Relaxed crystal structures

ZnSiN2 (Pmc21), relaxed in HSE06:
{"group": "Pmc2_1", "cell": {"a": 2.975, "b": 5.485, "c": 5.032}, "sites": [["Zn", "2b", 0.5, 0.1674, 0], ["Si", "2a", 0, 0.6552, 0.0005], ["N", "2a", 0, 0.627, 0.3449], ["N", "2b", 0.5, 0.8086, 0.9067]]}

ZnBeSi2N4 (Pmn21), relaxed in HSE06:
{"group": "Pmn2_1", "cell": {"a": 5.87, "b": 5.185, "c": 4.841}, "sites": [["Si", "4b", 0.2492, 0.1619, 0], ["Zn", "2a", 0, 0.3412, 0.4998], ["Be", "2a", 0, 0.6812, -0.0016], ["N", "2a", 0, 0.3395, 0.9183], ["N", "2a", 0, 0.7039, 0.3657], ["N", "4b", 0.2282, 0.8531, 0.8599]]}

ZnBeGe2N4 (Pmn21), relaxed in HSE06:
{"group": "Pmn2_1", "cell": {"a": 6.112, "b": 5.318, "c": 5}, "sites": [["Ge", "4b", 0.249, 0.1664, 0], ["Zn", "2a", 0, 0.342, 0.4984], ["Be", "2a", 0, 0.6778, -0.0015], ["N", "2a", 0, 0.3524, 0.9054], ["N", "2a", 0, 0.6937, 0.3527], ["N", "4b", 0.2277, 0.8388, 0.8717]]}

ZnBeSi2N4 (Pmc21), relaxed in HSE06:
{"group": "Pmc2_1", "cell": {"a": 2.919, "b": 10.496, "c": 4.84}, "sites": [["Zn", "2b", 0.5, 0.0839, 0], ["Be", "2b", 0.5, 0.4203, 0.4956], ["Si", "2a", 0, 0.1859, 0.5063], ["Si", "2a", 0, 0.3471, -0.0001], ["N", "2b", 0.5, 0.1043, 0.4118], ["N", "2a", 0, 0.1959, 0.8606], ["N", "2a", 0, 0.3398, 0.3667], ["N", "2b", 0.5, 0.4235, 0.8804]]}

ZnBeGeSiN4 (Pmc21), relaxed in HSE06:
{"group": "Pmc2_1", "cell": {"a": 2.977, "b": 10.593, "c": 4.928}, "sites": [["Zn", "2b", 0.5, 0.0814, 0], ["Be", "2b", 0.5, 0.4185, 0.4984], ["Si", "2a", 0, 0.1828, 0.5055], ["Ge", "2a", 0, 0.3467, 0.0002], ["N", "2b", 0.5, 0.1054, 0.4063], ["N", "2a", 0, 0.1869, 0.8548], ["N", "2a", 0, 0.3382, 0.382], ["N", "2b", 0.5, 0.4301, 0.8663]]}

ZnBeGeSiN4 (Pmc21), relaxed in HSEsol:
{"group": "Pmc2_1", "cell": {"a": 2.963, "b": 10.523, "c": 4.901}, "sites": [["Zn", "2b", 0.5, 0.0813, 0], ["Be", "2b", 0.5, 0.4183, 0.4983], ["Si", "2a", 0, 0.1821, 0.505], ["Ge", "2a", 0, 0.3465, -0.0001], ["N", "2b", 0.5, 0.1045, 0.4051], ["N", "2a", 0, 0.1863, 0.8553], ["N", "2a", 0, 0.338, 0.3815], ["N", "2b", 0.5, 0.4299, 0.8659]]}

ZnBeGeSiN4 (Pmn21), relaxed in HSE06:
{"group": "Pmn2_1", "cell": {"a": 5.986, "b": 10.507, "c": 4.922}, "sites": [["Si", "4b", 0.2504, 0.1663, 0.5], ["Ge", "4b", 0.2486, 0.3301, 0.0012], ["Be", "2a", 0, 0.0866, -0.0049], ["Zn", "2a", 0, 0.9233, 0.4988], ["Zn", "2a", 0, 0.4185, 0.5006], ["Be", "2a", 0, 0.5927, 0.0022], ["N", "2a", 0, 0.1031, 0.3626], ["N", "2a", 0, 0.9184, 0.9145], ["N", "4b", 0.2278, 0.1674, 0.8554], ["N", "2a", 0, 0.4276, 0.9101], ["N", "2a", 0, 0.5956, 0.357], ["N", "4b", 0.2281, 0.6783, 0.8772]]}

ZnAl2SiN4 (Pc), relaxed in HSE06:
{"group": "Pn", "cell": {"a": 6.151, "b": 5.367, "c": 5.009, "beta": 89.98}, "sites": [["Si", "2a", 0.25, 0.1666, 0], ["Al", "2a", 0.7507, 0.1577, -0.0024], ["Zn", "2a", -0.0008, 0.3333, 0.4978], ["Al", "2a", 0.0009, 0.6728, -0.0026], ["N", "2a", 0.013, 0.332, 0.9083], ["N", "2a", 0.9877, 0.6955, 0.3744], ["N", "2a", 0.2359, 0.863, 0.8748], ["N", "2a", 0.764, 0.8376, 0.8482]]}

Zn2Be3Ge2Si3N10 (Pmc21), relaxed in HSE06:
{"group": "Pmc2_1", "cell": {"a": 2.953, "b": 26.18, "c": 4.874}, "sites": [["Be", "2b", 0.5, 0.0331, 0.998], ["N", "2b", 0.5, 0.0282, 0.3643], ["Ge", "2a", 0, 0.0623, 0.4985], ["N", "2a", 0, 0.0658, 0.8821], ["Si", "2a", 0, 0.1288, 0.0035], ["N", "2a", 0, 0.1271, 0.3552], ["N", "2b", 0.5, 0.1605, 0.9046], ["Zn", "2b", 0.5, 0.1707, 0.4965], ["Zn", "2b", 0.5, 0.236, -0.0031], ["N", "2b", 0.5, 0.2464, 0.4047], ["Si", "2a", 0, 0.2781, 0.5042], ["N", "2a", 0, 0.2793, 0.8558], ["Ge", "2a", 0, 0.344, -0.0005], ["N", "2a", 0, 0.3412, 0.383], ["N", "2b", 0.5, 0.3776, 0.865], ["Be", "2b", 0.5, 0.3743, 0.4985], ["Be", "2b", 0.5, 0.439, 0.984], ["N", "2b", 0.5, 0.4373, 0.371], ["Si", "2a", 0, 0.4677, 0.4896], ["N", "2a", 0, 0.47, 0.8569]]}

Zn2Be3GeSi4N10 (Pmc21), relaxed in HSE06:
{"group": "Pmc2_1", "cell": {"a": 2.93, "b": 26.081, "c": 4.835}, "sites": [["Be", "2b", 0.5, 0.0321, 0.9846], ["N", "2b", 0.5, 0.0308, 0.3694], ["Si", "2a", 0, 0.0615, 0.4887], ["N", "2a", 0, 0.0643, 0.8557], ["Si", "2a", 0, 0.1263, -0.0049], ["N", "2a", 0, 0.1223, 0.3497], ["N", "2b", 0.5, 0.159, 0.9008], ["Zn", "2b", 0.5, 0.1672, 0.4886], ["Zn", "2b", 0.5, 0.2349, -0.0116], ["N", "2b", 0.5, 0.243, 0.4007], ["Si", "2a", 0, 0.2757, 0.4949], ["N", "2a", 0, 0.2798, 0.8495], ["Si", "2a", 0, 0.3407, -0.0116], ["N", "2a", 0, 0.3377, 0.3557], ["N", "2b", 0.5, 0.3714, 0.8692], ["Be", "2b", 0.5, 0.3698, 0.486], ["Be", "2b", 0.5, 0.4341, 0.998], ["N", "2b", 0.5, 0.432, 0.3638], ["Ge", "2a", 0, 0.4658, 0.5006], ["N", "2a", 0, 0.466, 0.8852]]}

Zn4Be6Ge3Si7N20 (Pm), relaxed in HSE06:
{"group": "Pm", "cell": {"a": 4.854, "b": 2.941, "c": 26.132, "beta": 89.96}, "sites": [["Be", "1b", 0.998, 0.5, 0.0333], ["N", "1b", 0.3643, 0.5, 0.0294], ["Ge", "1a", 0.4987, 0, 0.0633], ["N", "1a", 0.8828, 0, 0.0666], ["Si", "1a", 0.0033, 0, 0.1299], ["N", "1a", 0.3557, 0, 0.1281], ["N", "1b", 0.9047, 0.5, 0.162], ["Zn", "1b", 0.4957, 0.5, 0.1718], ["Zn", "1b", 0.9925, 0.5, 0.2382], ["N", "1b", 0.4036, 0.5, 0.247], ["Si", "1a", 0.4985, 0, 0.2793], ["N", "1a", 0.8525, 0, 0.2829], ["Si", "1a", 0.9916, 0, 0.3437], ["N", "1a", 0.3584, 0, 0.3411], ["N", "1b", 0.8726, 0.5, 0.3743], ["Be", "1b", 0.4882, 0.5, 0.3729], ["Be", "1b", 0.0008, 0.5, 0.4369], ["N", "1b", 0.3669, 0.5, 0.4349], ["Ge", "1a", 0.5036, 0, 0.4686], ["N", "1a", 0.8875, 0, 0.4686], ["Be", "1b", 0.4852, 0.5, 0.968], ["N", "1b", 0.8702, 0.5, 0.9704], ["Si", "1a", 0.9889, 0, 0.9397], ["N", "1a", 0.3553, 0, 0.9362], ["Si", "1a", 0.4958, 0, 0.8745], ["N", "1a", 0.8495, 0, 0.8789], ["N", "1b", 0.402, 0.5, 0.8421], ["Zn", "1b", 0.9902, 0.5, 0.8343], ["Zn", "1b", 0.4907, 0.5, 0.7665], ["N", "1b", 0.9024, 0.5, 0.7585], ["Si", "1a", 0.9968, 0, 0.7261], ["N", "1a", 0.3505, 0, 0.722], ["Si", "1a", 0.4903, 0, 0.6613], ["N", "1a", 0.857, 0, 0.6642], ["N", "1b", 0.3717, 0.5, 0.6308], ["Be", "1b", 0.9873, 0.5, 0.6323], ["Be", "1b", 0.5002, 0.5, 0.5682], ["N", "1b", 0.8663, 0.5, 0.5702], ["Ge", "1a", 0.0033, 0, 0.5366], ["N", "1a", 0.3873, 0, 0.5366]]}

Zn4Be6Ge3Si7N20 (Pc), relaxed in HSE06:
{"group": "Pn", "cell": {"a": 5.992, "b": 25.739, "c": 4.854, "beta": 89.97}, "sites": [["Be", "2a", 0.125, 0.966, 0], ["Zn", "2a", 0.1291, 0.1654, 0.004], ["Zn", "2a", 0.1292, 0.3673, 0.0016], ["Zn", "2a", 0.1299, 0.5667, 0.0007], ["Zn", "2a", 0.1288, 0.7663, 0.0025], ["Be", "2a", 0.3786, 0.0653, 0.0014], ["Be", "2a", 0.3754, 0.267, 0.0028], ["Be", "2a", 0.3789, 0.4687, 0.0016], ["Be", "2a", 0.3803, 0.6694, 0.0055], ["Be", "2a", 0.3711, 0.8706, 0.0068], ["Ge", "2a", 0.6243, 0.967, 0.0009], ["Ge", "2a", 0.6304, 0.1629, 0.0051], ["Ge", "2a", 0.6302, 0.3639, 0.0031], ["Si", "2a", 0.6308, 0.5644, 0.0002], ["Si", "2a", 0.6308, 0.7662, 0.0009], ["Si", "2a", 0.8737, 0.0644, 0], ["Si", "2a", 0.8838, 0.266, 0.0015], ["Si", "2a", 0.881, 0.468, 0.0004], ["Si", "2a", 0.875, 0.6684, 0.003], ["Si", "2a", 0.8801, 0.8694, 0.0053], ["N", "2a", 0.1303, 0.9657, 0.3749], ["N", "2a", 0.1388, 0.167, 0.418], ["N", "2a", 0.1377, 0.3691, 0.4172], ["N", "2a", 0.1351, 0.5661, 0.4163], ["N", "2a", 0.1355, 0.7672, 0.4178], ["N", "2a", 0.3772, 0.0674, 0.3737], ["N", "2a", 0.3532, 0.2692, 0.3675], ["N", "2a", 0.3562, 0.4697, 0.3672], ["N", "2a", 0.3673, 0.6722, 0.3637], ["N", "2a", 0.3683, 0.8735, 0.365], ["N", "2a", 0.6195, 0.9671, 0.389], ["N", "2a", 0.6264, 0.1585, 0.3854], ["N", "2a", 0.6263, 0.3577, 0.3827], ["N", "2a", 0.6252, 0.5584, 0.3602], ["N", "2a", 0.6256, 0.7609, 0.3609], ["N", "2a", 0.8706, 0.0656, 0.3645], ["N", "2a", 0.9059, 0.2672, 0.3606], ["N", "2a", 0.9043, 0.4681, 0.3598], ["N", "2a", 0.8917, 0.6711, 0.3603], ["N", "2a", 0.8909, 0.8723, 0.3629]]}

Zn4Be6Ge3Si7N20 (P21), relaxed in HSE06:
{"group": "P2_1", "cell": {"a": 5.117, "b": 4.857, "c": 30.118, "beta": 89.97}, "sites": [["Zn", "2a", 0.0783, -0.001, 0.0272], ["Si", "2a", 0.4272, 0.5045, 0.0262], ["N", "2a", 0.1024, 0.412, 0.0319], ["N", "2a", 0.4481, 0.8571, 0.0213], ["Zn", "2a", 0.5794, -0.0015, 0.0806], ["Si", "2a", 0.9275, 0.5023, 0.0792], ["N", "2a", 0.6036, 0.4089, 0.0728], ["N", "2a", 0.9483, 0.8533, 0.0868], ["Zn", "2a", 0.4201, 0.5, 0.1308], ["Si", "2a", 0.0741, 0.0026, 0.1344], ["N", "2a", 0.3999, 0.9089, 0.1398], ["N", "2a", 0.0537, 0.3523, 0.126], ["Zn", "2a", 0.9196, 0.5061, 0.1832], ["Si", "2a", 0.5734, 0.0089, 0.1869], ["N", "2a", 0.9055, 0.9181, 0.1836], ["N", "2a", 0.5579, 0.3619, 0.1883], ["Be", "2a", 0.0791, 0.0111, 0.2353], ["Ge", "2a", 0.4112, 0.5055, 0.2379], ["N", "2a", 0.0818, 0.3659, 0.2388], ["N", "2a", 0.4185, 0.8885, 0.2354], ["Be", "2a", 0.5834, 0.0061, 0.285], ["Ge", "2a", 0.9102, 0.5068, 0.287], ["N", "2a", 0.5756, 0.372, 0.2882], ["N", "2a", 0.9146, 0.8898, 0.2831], ["Be", "2a", 0.4206, 0.4994, 0.3355], ["Ge", "2a", 0.0905, 0.0058, 0.3341], ["N", "2a", 0.4313, 0.8747, 0.3341], ["N", "2a", 0.0897, 0.3906, 0.3368], ["Be", "2a", 0.9197, 0.4991, 0.3833], ["Si", "2a", 0.587, -0.0023, 0.3823], ["N", "2a", 0.9083, 0.8743, 0.3831], ["N", "2a", 0.5818, 0.3646, 0.383], ["Be", "2a", 0.0824, -0.0076, 0.4297], ["Si", "2a", 0.4165, 0.4964, 0.4294], ["N", "2a", 0.0912, 0.377, 0.4304], ["N", "2a", 0.4196, 0.8646, 0.4283], ["Be", "2a", 0.582, -0.0076, 0.4763], ["Si", "2a", 0.9163, 0.4967, 0.4766], ["N", "2a", 0.5903, 0.3782, 0.4759], ["N", "2a", 0.9203, 0.8644, 0.4771]]}
